Relaxed structures from a DFT study of these cases:
- a single Ir adatom on bare AlN(10-10)
- a 2-atom Ir cluster on bare AlN(10-10)
- a 3-atom Ir cluster on bare AlN(10-10)
- a 4-atom Ir cluster on bare AlN(10-10)
- a 5-atom Ir cluster on bare AlN(10-10)
- a 6-atom Ir cluster on bare AlN(10-10)

They can include metastable forms and reference structures, such as a clean host or a free molecule. Learned potentials proposed many of the starting structures, and made any amorphous part.

A slab (Al48IrN48, net moment 1 μB), relaxed in r2SCAN+rVV10 with the first 48 atoms held:
97
Lattice="10.556 0 0 -4.6852 8.7729 0 0 0 27.4" pbc="T T F"
N 8.3 0.931 2
N 0.482 2.393 2
N 3.22 3.856 2
N 5.958 5.318 2
N -1.861 6.78 2
N 0.877 8.242 2
Al 1.306 0.851 2.201
Al 4.044 2.313 2.201
Al 6.782 3.775 2.201
Al -1.037 5.237 2.201
Al 1.701 6.699 2.201
Al 4.439 8.161 2.201
Al 6.656 0.716 2.763
N 3.024 0.928 2.84
Al -1.162 2.178 2.763
N 5.762 2.39 2.84
Al 1.576 3.64 2.763
N -2.057 3.853 2.84
Al 4.313 5.102 2.763
N 0.681 5.315 2.84
Al -3.505 6.564 2.763
N 3.419 6.777 2.84
Al -0.767 8.026 2.763
N -4.399 8.239 2.84
N 6.92 0.221 4.64
N -0.898 1.683 4.64
N 1.84 3.146 4.64
N 4.577 4.608 4.64
N -3.241 6.07 4.64
N -0.503 7.532 4.64
Al -0.01 0.019 4.68
Al 2.728 1.482 4.68
Al 5.466 2.944 4.68
Al -2.352 4.406 4.68
Al 0.386 5.868 4.68
Al 3.124 7.33 4.68
Al 5.277 0.003 5.512
N 1.644 0.218 5.535
Al 8.015 1.465 5.512
N 4.381 1.681 5.535
Al 0.197 2.927 5.512
N 7.119 3.143 5.535
Al 2.935 4.389 5.512
N -0.699 4.605 5.535
Al 5.672 5.852 5.512
N 2.039 6.067 5.535
Al -2.146 7.314 5.512
N 4.776 7.529 5.535
Al 1.358 0.731 7.331
N 8.278 0.945 7.344
Al 4.118 2.205 7.329
N 0.462 2.404 7.322
N 3.22 3.879 7.323
Al -0.981 5.122 7.343
N 5.954 5.345 7.338
Al 1.766 6.591 7.343
N -1.88 6.793 7.307
N 0.874 8.264 7.307
Al 6.84 3.656 7.356
Al 4.506 8.047 7.363
Al 1.552 3.682 8.147
Al 6.617 0.731 8.223
N 3.014 0.953 8.163
Al 9.366 2.208 8.19
N 5.739 2.409 8.242
N 8.482 3.875 8.228
Al 4.299 5.146 8.189
N 0.675 5.327 8.185
Al -3.501 6.601 8.216
N 3.405 6.81 8.236
Al -0.781 8.047 8.154
N -4.396 8.273 8.256
Al 2.742 1.493 9.944
N -0.471 7.468 9.892
N 9.669 1.65 10.046
N 1.836 3.135 9.983
N 4.596 4.584 10.034
Al 0.414 5.83 10.048
N 6.871 0.191 10.088
Al 5.486 2.906 10.112
Al 8.208 4.373 10.107
N -3.216 6.061 10.061
Al 3.127 7.308 10.124
Al -4.671 8.75 10.126
Al 0.123 3.061 10.646
Al 2.87 4.503 10.649
Al 7.936 1.561 10.685
Al 5.62 5.97 10.682
Al 5.123 0.014 10.811
N 1.731 0.212 10.815
N 4.331 1.665 10.843
N -0.693 4.604 10.843
Al -2.066 7.33 10.82
N 7.125 3.115 10.879
N 2.043 6.037 10.856
N 4.788 7.514 10.885
Ir 3.099 0.357 12.355

A slab (Al48IrN48, net moment 1 μB), relaxed in r2SCAN+rVV10 with the first 48 atoms held:
97
Lattice="10.556 0 0 -4.6852 8.7729 0 0 0 27.4" pbc="T T F"
N 8.3 0.931 2
N 0.482 2.393 2
N 3.22 3.856 2
N 5.958 5.318 2
N -1.861 6.78 2
N 0.877 8.242 2
Al 1.306 0.851 2.201
Al 4.044 2.313 2.201
Al 6.782 3.775 2.201
Al -1.037 5.237 2.201
Al 1.701 6.699 2.201
Al 4.439 8.161 2.201
Al 6.656 0.716 2.763
N 3.024 0.928 2.84
Al -1.162 2.178 2.763
N 5.762 2.39 2.84
Al 1.576 3.64 2.763
N -2.057 3.853 2.84
Al 4.313 5.102 2.763
N 0.681 5.315 2.84
Al -3.505 6.564 2.763
N 3.419 6.777 2.84
Al -0.767 8.026 2.763
N -4.399 8.239 2.84
N 6.92 0.221 4.64
N -0.898 1.683 4.64
N 1.84 3.146 4.64
N 4.577 4.608 4.64
N -3.241 6.07 4.64
N -0.503 7.532 4.64
Al -0.01 0.019 4.68
Al 2.728 1.482 4.68
Al 5.466 2.944 4.68
Al -2.352 4.406 4.68
Al 0.386 5.868 4.68
Al 3.124 7.33 4.68
Al 5.277 0.003 5.512
N 1.644 0.218 5.535
Al 8.015 1.465 5.512
N 4.381 1.681 5.535
Al 0.197 2.927 5.512
N 7.119 3.143 5.535
Al 2.935 4.389 5.512
N -0.699 4.605 5.535
Al 5.672 5.852 5.512
N 2.039 6.067 5.535
Al -2.146 7.314 5.512
N 4.776 7.529 5.535
Al 1.369 0.734 7.347
N 8.29 0.951 7.323
Al 4.109 2.199 7.348
N 0.473 2.414 7.328
Al 6.84 3.666 7.342
N 3.218 3.877 7.319
Al -0.979 5.119 7.348
N 5.948 5.336 7.308
Al 1.763 6.582 7.347
N -1.877 6.793 7.319
Al 4.5 8.046 7.343
N 0.865 8.261 7.328
Al 6.647 0.737 8.182
N 3.015 0.951 8.217
Al 9.381 2.198 8.182
N 5.769 2.411 8.24
Al 1.568 3.675 8.178
N 8.478 3.858 8.24
Al 4.303 5.157 8.185
N 0.667 5.334 8.217
Al 7.011 6.603 8.185
N 3.402 6.814 8.214
Al -0.792 8.052 8.178
N 6.136 8.274 8.214
N 6.944 0.194 10.032
N 9.667 1.648 10.032
N 1.864 3.115 10.02
N 4.58 4.596 9.968
N -3.233 6.061 9.968
N -0.491 7.495 10.021
Al 2.745 1.434 10.094
Al 5.405 2.926 10.065
Al -2.303 4.446 10.065
Al 0.416 5.827 10.094
Al 3.184 7.264 10.105
Al 5.882 8.705 10.105
Al 5.219 0.095 10.657
Al 8 1.494 10.721
Al 0.153 3.027 10.657
Al 2.893 4.504 10.656
Al -2.218 7.412 10.656
N 1.656 0.193 10.86
N 4.4 1.64 10.853
N 7.136 3.111 10.949
N -0.676 4.567 10.853
Al 5.672 5.853 10.936
N 2.053 6.042 10.86
N 4.812 7.463 10.879
Ir 6.585 4.142 12.461

A slab (Al48IrN48, net moment 1 μB), relaxed in PBEsol with the first 48 atoms held:
97
Lattice="10.556 0 0 -4.6852 8.7729 0 0 0 27.4" pbc="T T F"
N 8.3 0.931 2
N 0.482 2.393 2
N 3.22 3.856 2
N 5.958 5.318 2
N -1.861 6.78 2
N 0.877 8.242 2
Al 1.306 0.851 2.201
Al 4.044 2.313 2.201
Al 6.782 3.775 2.201
Al -1.037 5.237 2.201
Al 1.701 6.699 2.201
Al 4.439 8.161 2.201
Al 6.656 0.716 2.763
N 3.024 0.928 2.84
Al -1.162 2.178 2.763
N 5.762 2.39 2.84
Al 1.576 3.64 2.763
N -2.057 3.853 2.84
Al 4.313 5.102 2.763
N 0.681 5.315 2.84
Al -3.505 6.564 2.763
N 3.419 6.777 2.84
Al -0.767 8.026 2.763
N -4.399 8.239 2.84
N 6.92 0.221 4.64
N -0.898 1.683 4.64
N 1.84 3.146 4.64
N 4.577 4.608 4.64
N -3.241 6.07 4.64
N -0.503 7.532 4.64
Al -0.01 0.019 4.68
Al 2.728 1.482 4.68
Al 5.466 2.944 4.68
Al -2.352 4.406 4.68
Al 0.386 5.868 4.68
Al 3.124 7.33 4.68
Al 5.277 0.003 5.512
N 1.644 0.218 5.535
Al 8.015 1.465 5.512
N 4.381 1.681 5.535
Al 0.197 2.927 5.512
N 7.119 3.143 5.535
Al 2.935 4.389 5.512
N -0.699 4.605 5.535
Al 5.672 5.852 5.512
N 2.039 6.067 5.535
Al -2.146 7.314 5.512
N 4.776 7.529 5.535
Al 1.356 0.729 7.337
N 8.277 0.949 7.345
Al 4.118 2.204 7.337
N 0.462 2.405 7.326
N 3.221 3.879 7.327
Al -0.982 5.121 7.348
N 5.955 5.346 7.344
Al 1.767 6.589 7.348
N -1.88 6.795 7.311
N 0.875 8.266 7.311
Al 6.84 3.656 7.365
Al 4.506 8.046 7.365
Al 6.621 0.731 8.232
N 3.012 0.95 8.179
Al 9.366 2.21 8.201
Al 1.553 3.681 8.158
N 8.48 3.881 8.245
Al 4.302 5.144 8.201
N 0.674 5.329 8.197
Al -3.498 6.602 8.232
N 3.406 6.809 8.245
Al -0.778 8.046 8.163
N 5.736 2.41 8.264
N -4.401 8.272 8.265
N -0.469 7.468 9.905
Al 2.729 1.481 9.962
N 1.843 3.137 9.995
N 6.889 0.193 10.087
N 9.666 1.652 10.051
Al 5.495 2.909 10.135
Al -2.34 4.381 10.129
N 4.6 4.584 10.05
Al 0.411 5.824 10.062
N -3.202 6.077 10.086
Al 3.135 7.305 10.13
Al 5.875 8.748 10.136
Al 7.939 1.571 10.699
Al 0.128 3.055 10.664
Al 2.868 4.514 10.665
Al 5.625 5.975 10.699
Al -2.07 7.386 10.835
Al 0.483 8.759 10.833
N 1.684 0.229 10.873
N 4.348 1.659 10.877
N 7.127 3.129 10.917
N -0.687 4.603 10.883
N 2.036 6.052 10.883
N 4.782 7.516 10.917
Ir 3.225 0.531 12.289

A slab (Al48IrN48, net moment 1 μB), relaxed in rev-vdW-DF2 with the first 48 atoms held:
97
Lattice="10.556 0 0 -4.6852 8.7729 0 0 0 27.4" pbc="T T F"
N 8.3 0.931 2
N 0.482 2.393 2
N 3.22 3.856 2
N 5.958 5.318 2
N -1.861 6.78 2
N 0.877 8.242 2
Al 1.306 0.851 2.201
Al 4.044 2.313 2.201
Al 6.782 3.775 2.201
Al -1.037 5.237 2.201
Al 1.701 6.699 2.201
Al 4.439 8.161 2.201
Al 6.656 0.716 2.763
N 3.024 0.928 2.84
Al -1.162 2.178 2.763
N 5.762 2.39 2.84
Al 1.576 3.64 2.763
N -2.057 3.853 2.84
Al 4.313 5.102 2.763
N 0.681 5.315 2.84
Al -3.505 6.564 2.763
N 3.419 6.777 2.84
Al -0.767 8.026 2.763
N -4.399 8.239 2.84
N 6.92 0.221 4.64
N -0.898 1.683 4.64
N 1.84 3.146 4.64
N 4.577 4.608 4.64
N -3.241 6.07 4.64
N -0.503 7.532 4.64
Al -0.01 0.019 4.68
Al 2.728 1.482 4.68
Al 5.466 2.944 4.68
Al -2.352 4.406 4.68
Al 0.386 5.868 4.68
Al 3.124 7.33 4.68
Al 5.277 0.003 5.512
N 1.644 0.218 5.535
Al 8.015 1.465 5.512
N 4.381 1.681 5.535
Al 0.197 2.927 5.512
N 7.119 3.143 5.535
Al 2.935 4.389 5.512
N -0.699 4.605 5.535
Al 5.672 5.852 5.512
N 2.039 6.067 5.535
Al -2.146 7.314 5.512
N 4.776 7.529 5.535
Al 1.357 0.729 7.342
Al 4.119 2.204 7.34
N 0.462 2.406 7.332
N 3.22 3.88 7.333
N 5.953 5.346 7.349
N -1.881 6.794 7.318
N 0.874 8.266 7.318
N 8.277 0.948 7.353
Al 6.84 3.656 7.37
Al -0.982 5.12 7.354
Al 1.767 6.59 7.354
Al 4.506 8.046 7.374
Al 6.62 0.729 8.246
N 3.014 0.953 8.185
Al 9.368 2.207 8.215
Al 1.553 3.68 8.171
Al 4.3 5.144 8.215
N 0.674 5.33 8.21
Al -3.5 6.599 8.243
Al -0.779 8.045 8.178
N 5.737 2.41 8.273
N 8.481 3.878 8.257
N 3.404 6.811 8.262
N -4.398 8.274 8.281
N -0.472 7.469 9.925
Al 2.738 1.483 9.972
N 1.838 3.135 10.012
N 6.878 0.191 10.114
N 9.668 1.65 10.076
Al 8.21 4.375 10.145
N 4.598 4.583 10.068
Al 0.413 5.828 10.08
N -3.211 6.066 10.096
Al 5.489 2.906 10.152
Al 3.131 7.306 10.158
Al -4.671 8.749 10.163
Al 7.94 1.559 10.739
Al 0.128 3.056 10.701
Al 2.871 4.501 10.702
Al 5.625 5.967 10.738
N 1.72 0.217 10.871
N 4.332 1.659 10.893
N 7.124 3.12 10.936
N -0.692 4.606 10.897
N 2.04 6.043 10.906
Al -2.064 7.341 10.875
N 4.786 7.517 10.94
Al 0.459 8.77 10.862
Ir 3.16 0.432 12.385

A slab (Al48Ir2N48), relaxed in r2SCAN+rVV10 with the first 48 atoms held:
98
Lattice="10.556 0 0 -4.6852 8.7729 0 0 0 27.4" pbc="T T F"
N 8.3 0.931 2
N 0.482 2.393 2
N 3.22 3.856 2
N 5.958 5.318 2
N -1.861 6.78 2
N 0.877 8.242 2
Al 1.306 0.851 2.201
Al 4.044 2.313 2.201
Al 6.782 3.775 2.201
Al -1.037 5.237 2.201
Al 1.701 6.699 2.201
Al 4.439 8.161 2.201
Al 6.656 0.716 2.763
N 3.024 0.928 2.84
Al -1.162 2.178 2.763
N 5.762 2.39 2.84
Al 1.576 3.64 2.763
N -2.057 3.853 2.84
Al 4.313 5.102 2.763
N 0.681 5.315 2.84
Al -3.505 6.564 2.763
N 3.419 6.777 2.84
Al -0.767 8.026 2.763
N -4.399 8.239 2.84
N 6.92 0.221 4.64
N -0.898 1.683 4.64
N 1.84 3.146 4.64
N 4.577 4.608 4.64
N -3.241 6.07 4.64
N -0.503 7.532 4.64
Al -0.01 0.019 4.68
Al 2.728 1.482 4.68
Al 5.466 2.944 4.68
Al -2.352 4.406 4.68
Al 0.386 5.868 4.68
Al 3.124 7.33 4.68
Al 5.277 0.003 5.512
N 1.644 0.218 5.535
Al 8.015 1.465 5.512
N 4.381 1.681 5.535
Al 0.197 2.927 5.512
N 7.119 3.143 5.535
Al 2.935 4.389 5.512
N -0.699 4.605 5.535
Al 5.672 5.852 5.512
N 2.039 6.067 5.535
Al -2.146 7.314 5.512
N 4.776 7.529 5.535
Al 1.372 0.736 7.349
N 8.295 0.954 7.324
Al 4.104 2.207 7.337
N 0.483 2.419 7.329
Al 6.836 3.666 7.338
N 3.212 3.876 7.306
Al -0.978 5.119 7.349
N 5.945 5.335 7.306
Al 1.759 6.581 7.345
N -1.883 6.793 7.33
Al 4.505 8.048 7.346
N 0.861 8.258 7.324
Al 6.652 0.722 8.175
N 3.033 0.95 8.235
Al -1.164 2.2 8.181
N 5.761 2.39 8.23
Al 1.578 3.693 8.203
N 8.476 3.857 8.234
Al 4.279 5.167 8.173
N 0.659 5.344 8.223
Al 7.005 6.591 8.204
N 3.392 6.828 8.203
Al -0.784 8.041 8.181
N -4.411 8.273 8.224
N 4.57 4.621 9.906
N 6.939 0.186 10.031
N -0.884 1.654 10.033
Al 5.441 2.989 10.007
N 1.856 3.127 10.012
N 7.32 6.046 10.013
N -0.487 7.505 10.033
Al 2.689 1.452 10.061
Al -2.305 4.423 10.059
Al 0.444 5.81 10.114
Al 3.18 7.225 10.107
Al 5.876 8.71 10.115
Al 5.256 0.045 10.698
Al 7.992 1.507 10.696
Al 0.157 3.039 10.665
Al -2.216 7.409 10.666
N 1.664 0.196 10.872
N 4.404 1.648 10.918
N 7.134 3.107 10.912
Al 2.965 4.427 10.914
N -0.691 4.575 10.871
Al 5.625 5.843 10.918
N 2.07 6.011 10.874
N 4.806 7.469 10.876
Ir 4.135 2.879 12.479
Ir 6.258 3.998 12.482

A slab (Al48Ir2N48, net moment 2 μB), relaxed in r2SCAN+rVV10 with the first 48 atoms held:
98
Lattice="10.556 0 0 -4.6852 8.7729 0 0 0 27.4" pbc="T T F"
N 8.3 0.931 2
N 0.482 2.393 2
N 3.22 3.856 2
N 5.958 5.318 2
N -1.861 6.78 2
N 0.877 8.242 2
Al 1.306 0.851 2.201
Al 4.044 2.313 2.201
Al 6.782 3.775 2.201
Al -1.037 5.237 2.201
Al 1.701 6.699 2.201
Al 4.439 8.161 2.201
Al 6.656 0.716 2.763
N 3.024 0.928 2.84
Al -1.162 2.178 2.763
N 5.762 2.39 2.84
Al 1.576 3.64 2.763
N -2.057 3.853 2.84
Al 4.313 5.102 2.763
N 0.681 5.315 2.84
Al -3.505 6.564 2.763
N 3.419 6.777 2.84
Al -0.767 8.026 2.763
N -4.399 8.239 2.84
N 6.92 0.221 4.64
N -0.898 1.683 4.64
N 1.84 3.146 4.64
N 4.577 4.608 4.64
N -3.241 6.07 4.64
N -0.503 7.532 4.64
Al -0.01 0.019 4.68
Al 2.728 1.482 4.68
Al 5.466 2.944 4.68
Al -2.352 4.406 4.68
Al 0.386 5.868 4.68
Al 3.124 7.33 4.68
Al 5.277 0.003 5.512
N 1.644 0.218 5.535
Al 8.015 1.465 5.512
N 4.381 1.681 5.535
Al 0.197 2.927 5.512
N 7.119 3.143 5.535
Al 2.935 4.389 5.512
N -0.699 4.605 5.535
Al 5.672 5.852 5.512
N 2.039 6.067 5.535
Al -2.146 7.314 5.512
N 4.776 7.529 5.535
Al 1.359 0.735 7.343
N 8.298 0.958 7.344
Al 4.111 2.205 7.343
N 0.463 2.406 7.306
N 3.22 3.879 7.306
Al -0.989 5.117 7.325
N 5.937 5.335 7.343
Al 1.774 6.592 7.325
N -1.881 6.792 7.322
N 0.878 8.266 7.322
Al 6.851 3.661 7.362
Al 4.495 8.04 7.363
Al 1.564 3.662 8.15
N 0.668 5.338 8.15
Al -0.792 8.074 8.144
Al 6.644 0.756 8.193
N 3.016 0.943 8.182
Al -1.156 2.217 8.22
N 5.753 2.421 8.234
Al 4.278 5.119 8.22
Al 7.025 6.597 8.193
N 6.136 8.264 8.235
N -2.052 3.886 8.254
N 3.388 6.792 8.255
N 1.874 3.081 9.883
Al 0.377 5.882 9.916
N 6.937 0.189 10.047
Al 2.749 1.442 10.046
N -3.224 6.038 10.047
N -0.504 7.535 9.977
N -0.863 1.694 10.079
Al 5.488 2.926 10.117
Al -2.301 4.374 10.131
N 4.551 4.584 10.077
Al 3.123 7.27 10.132
Al 5.865 8.765 10.118
Al 5.205 0.134 10.65
Al 7.968 1.581 10.691
Al 5.603 5.956 10.691
Al -2.213 7.446 10.65
N 1.653 0.212 10.847
N 4.382 1.671 10.846
Al 0.275 2.995 10.814
Al 2.84 4.359 10.812
N 1.949 5.998 10.847
N 7.147 3.132 10.878
N -0.594 4.643 10.85
N 4.77 7.5 10.879
Ir 1.011 4.723 12.4
Ir 1.603 3.805 14.393

A slab (Al48Ir2N48), relaxed in PBEsol with the first 48 atoms held:
98
Lattice="10.556 0 0 -4.6852 8.7729 0 0 0 27.4" pbc="T T F"
N 8.3 0.931 2
N 0.482 2.393 2
N 3.22 3.856 2
N 5.958 5.318 2
N -1.861 6.78 2
N 0.877 8.242 2
Al 1.306 0.851 2.201
Al 4.044 2.313 2.201
Al 6.782 3.775 2.201
Al -1.037 5.237 2.201
Al 1.701 6.699 2.201
Al 4.439 8.161 2.201
Al 6.656 0.716 2.763
N 3.024 0.928 2.84
Al -1.162 2.178 2.763
N 5.762 2.39 2.84
Al 1.576 3.64 2.763
N -2.057 3.853 2.84
Al 4.313 5.102 2.763
N 0.681 5.315 2.84
Al -3.505 6.564 2.763
N 3.419 6.777 2.84
Al -0.767 8.026 2.763
N -4.399 8.239 2.84
N 6.92 0.221 4.64
N -0.898 1.683 4.64
N 1.84 3.146 4.64
N 4.577 4.608 4.64
N -3.241 6.07 4.64
N -0.503 7.532 4.64
Al -0.01 0.019 4.68
Al 2.728 1.482 4.68
Al 5.466 2.944 4.68
Al -2.352 4.406 4.68
Al 0.386 5.868 4.68
Al 3.124 7.33 4.68
Al 5.277 0.003 5.512
N 1.644 0.218 5.535
Al 8.015 1.465 5.512
N 4.381 1.681 5.535
Al 0.197 2.927 5.512
N 7.119 3.143 5.535
Al 2.935 4.389 5.512
N -0.699 4.605 5.535
Al 5.672 5.852 5.512
N 2.039 6.067 5.535
Al -2.146 7.314 5.512
N 4.776 7.529 5.535
N 8.295 0.955 7.328
Al 4.107 2.206 7.346
N 0.484 2.421 7.334
Al 6.835 3.663 7.345
N 3.212 3.875 7.309
N 5.945 5.335 7.309
Al 1.758 6.581 7.35
N -1.885 6.793 7.334
N 0.86 8.26 7.328
Al 1.374 0.736 7.356
Al -0.979 5.117 7.356
Al 4.505 8.049 7.35
Al 6.654 0.72 8.19
N 3.034 0.951 8.25
Al -1.163 2.198 8.194
Al 1.58 3.693 8.214
N 8.474 3.857 8.25
Al 4.278 5.168 8.178
N 0.659 5.345 8.237
Al 7.005 6.59 8.214
N 3.39 6.83 8.214
Al -0.783 8.039 8.194
N -4.412 8.274 8.237
N 5.761 2.392 8.252
N 4.566 4.629 9.915
N 6.944 0.176 10.041
N -0.881 1.652 10.045
Al 5.44 2.993 10.033
N 1.859 3.13 10.025
N 7.317 6.045 10.026
N -0.486 7.501 10.045
Al 2.689 1.451 10.078
Al -2.304 4.421 10.078
Al 0.447 5.805 10.129
Al 3.185 7.215 10.12
Al 5.88 8.706 10.129
Al 5.267 0.028 10.73
Al 8 1.488 10.729
Al 0.157 3.041 10.682
Al -2.218 7.41 10.682
N 1.661 0.201 10.909
Al 2.971 4.42 10.945
N -0.695 4.581 10.908
Al 5.626 5.838 10.945
N 2.068 6.014 10.912
N 4.804 7.475 10.912
N 4.406 1.639 10.957
N 7.141 3.098 10.957
Ir 4.142 2.859 12.478
Ir 6.268 3.994 12.476

A slab (Al48Ir2N48), relaxed in rev-vdW-DF2 with the first 48 atoms held:
98
Lattice="10.556 0 0 -4.6852 8.7729 0 0 0 27.4" pbc="T T F"
N 8.3 0.931 2
N 0.482 2.393 2
N 3.22 3.856 2
N 5.958 5.318 2
N -1.861 6.78 2
N 0.877 8.242 2
Al 1.306 0.851 2.201
Al 4.044 2.313 2.201
Al 6.782 3.775 2.201
Al -1.037 5.237 2.201
Al 1.701 6.699 2.201
Al 4.439 8.161 2.201
Al 6.656 0.716 2.763
N 3.024 0.928 2.84
Al -1.162 2.178 2.763
N 5.762 2.39 2.84
Al 1.576 3.64 2.763
N -2.057 3.853 2.84
Al 4.313 5.102 2.763
N 0.681 5.315 2.84
Al -3.505 6.564 2.763
N 3.419 6.777 2.84
Al -0.767 8.026 2.763
N -4.399 8.239 2.84
N 6.92 0.221 4.64
N -0.898 1.683 4.64
N 1.84 3.146 4.64
N 4.577 4.608 4.64
N -3.241 6.07 4.64
N -0.503 7.532 4.64
Al -0.01 0.019 4.68
Al 2.728 1.482 4.68
Al 5.466 2.944 4.68
Al -2.352 4.406 4.68
Al 0.386 5.868 4.68
Al 3.124 7.33 4.68
Al 5.277 0.003 5.512
N 1.644 0.218 5.535
Al 8.015 1.465 5.512
N 4.381 1.681 5.535
Al 0.197 2.927 5.512
N 7.119 3.143 5.535
Al 2.935 4.389 5.512
N -0.699 4.605 5.535
Al 5.672 5.852 5.512
N 2.039 6.067 5.535
Al -2.146 7.314 5.512
N 4.776 7.529 5.535
N 8.294 0.955 7.334
N 0.482 2.421 7.34
N 3.211 3.877 7.317
N 5.944 5.337 7.317
N -1.884 6.795 7.34
N 0.861 8.26 7.334
Al 1.372 0.735 7.362
Al 4.106 2.206 7.35
Al 6.836 3.664 7.35
Al -0.978 5.118 7.362
Al 1.759 6.58 7.357
Al 4.505 8.047 7.358
Al 6.654 0.72 8.202
Al -1.164 2.198 8.206
Al 1.578 3.692 8.226
Al 4.28 5.165 8.198
Al 7.006 6.591 8.226
N 3.391 6.829 8.229
Al -0.782 8.039 8.206
N 3.033 0.952 8.26
N 5.761 2.392 8.256
N 8.475 3.858 8.26
N 0.658 5.346 8.25
N -4.413 8.276 8.25
N 4.569 4.623 9.941
Al 5.443 2.987 10.043
N 1.857 3.129 10.041
N 7.319 6.046 10.042
N 6.942 0.18 10.061
Al 2.69 1.45 10.093
N 9.672 1.653 10.064
Al -2.305 4.42 10.094
Al 0.447 5.808 10.149
Al 3.183 7.219 10.142
N -0.485 7.503 10.064
Al 5.877 8.708 10.15
Al 0.159 3.035 10.718
Al -2.214 7.405 10.718
Al 5.266 0.029 10.765
Al 8 1.489 10.764
N 1.663 0.2 10.926
N -0.694 4.579 10.926
N 2.07 6.012 10.933
N 4.804 7.473 10.933
N 4.406 1.646 10.969
N 7.135 3.103 10.969
Al 2.969 4.416 10.973
Al 5.63 5.837 10.973
Ir 4.129 2.849 12.53
Ir 6.283 3.999 12.529

A slab (Al48Ir2N48, net moment 2 μB), relaxed in PBEsol with the first 48 atoms held:
98
Lattice="10.556 0 0 -4.6852 8.7729 0 0 0 27.4" pbc="T T F"
N 8.3 0.931 2
N 0.482 2.393 2
N 3.22 3.856 2
N 5.958 5.318 2
N -1.861 6.78 2
N 0.877 8.242 2
Al 1.306 0.851 2.201
Al 4.044 2.313 2.201
Al 6.782 3.775 2.201
Al -1.037 5.237 2.201
Al 1.701 6.699 2.201
Al 4.439 8.161 2.201
Al 6.656 0.716 2.763
N 3.024 0.928 2.84
Al -1.162 2.178 2.763
N 5.762 2.39 2.84
Al 1.576 3.64 2.763
N -2.057 3.853 2.84
Al 4.313 5.102 2.763
N 0.681 5.315 2.84
Al -3.505 6.564 2.763
N 3.419 6.777 2.84
Al -0.767 8.026 2.763
N -4.399 8.239 2.84
N 6.92 0.221 4.64
N -0.898 1.683 4.64
N 1.84 3.146 4.64
N 4.577 4.608 4.64
N -3.241 6.07 4.64
N -0.503 7.532 4.64
Al -0.01 0.019 4.68
Al 2.728 1.482 4.68
Al 5.466 2.944 4.68
Al -2.352 4.406 4.68
Al 0.386 5.868 4.68
Al 3.124 7.33 4.68
Al 5.277 0.003 5.512
N 1.644 0.218 5.535
Al 8.015 1.465 5.512
N 4.381 1.681 5.535
Al 0.197 2.927 5.512
N 7.119 3.143 5.535
Al 2.935 4.389 5.512
N -0.699 4.605 5.535
Al 5.672 5.852 5.512
N 2.039 6.067 5.535
Al -2.146 7.314 5.512
N 4.776 7.529 5.535
Al 1.358 0.734 7.348
N 8.297 0.96 7.349
Al 4.112 2.204 7.348
N 0.461 2.407 7.31
N 3.22 3.881 7.311
Al -0.989 5.116 7.331
N 5.935 5.336 7.348
Al 1.775 6.592 7.331
N -1.882 6.793 7.327
N 0.878 8.267 7.327
Al 6.852 3.661 7.369
Al 4.494 8.039 7.369
Al 6.644 0.755 8.207
N 3.015 0.944 8.191
Al -1.156 2.216 8.234
N 5.752 2.424 8.248
Al 1.565 3.66 8.158
Al 4.278 5.118 8.234
N 0.668 5.338 8.162
Al 7.025 6.596 8.207
Al -0.792 8.073 8.154
N 6.134 8.266 8.248
N -2.052 3.889 8.268
N 3.386 6.793 8.269
N 1.875 3.079 9.893
Al 0.378 5.879 9.932
N -0.504 7.534 9.991
N 6.938 0.188 10.061
Al 2.751 1.438 10.057
N -0.861 1.696 10.095
Al 5.489 2.925 10.132
Al -2.3 4.37 10.147
N 4.549 4.584 10.094
N -3.223 6.036 10.061
Al 3.124 7.267 10.147
Al 5.864 8.764 10.133
Al 5.203 0.138 10.666
Al 7.966 1.583 10.708
Al 5.602 5.958 10.708
Al -2.216 7.45 10.666
Al 0.281 2.992 10.838
Al 2.839 4.352 10.836
N 1.649 0.22 10.878
N 4.377 1.679 10.877
N 7.143 3.138 10.911
N -0.599 4.646 10.891
N 1.95 6.003 10.888
N 4.767 7.507 10.911
Ir 0.991 4.759 12.406
Ir 1.484 3.993 14.456
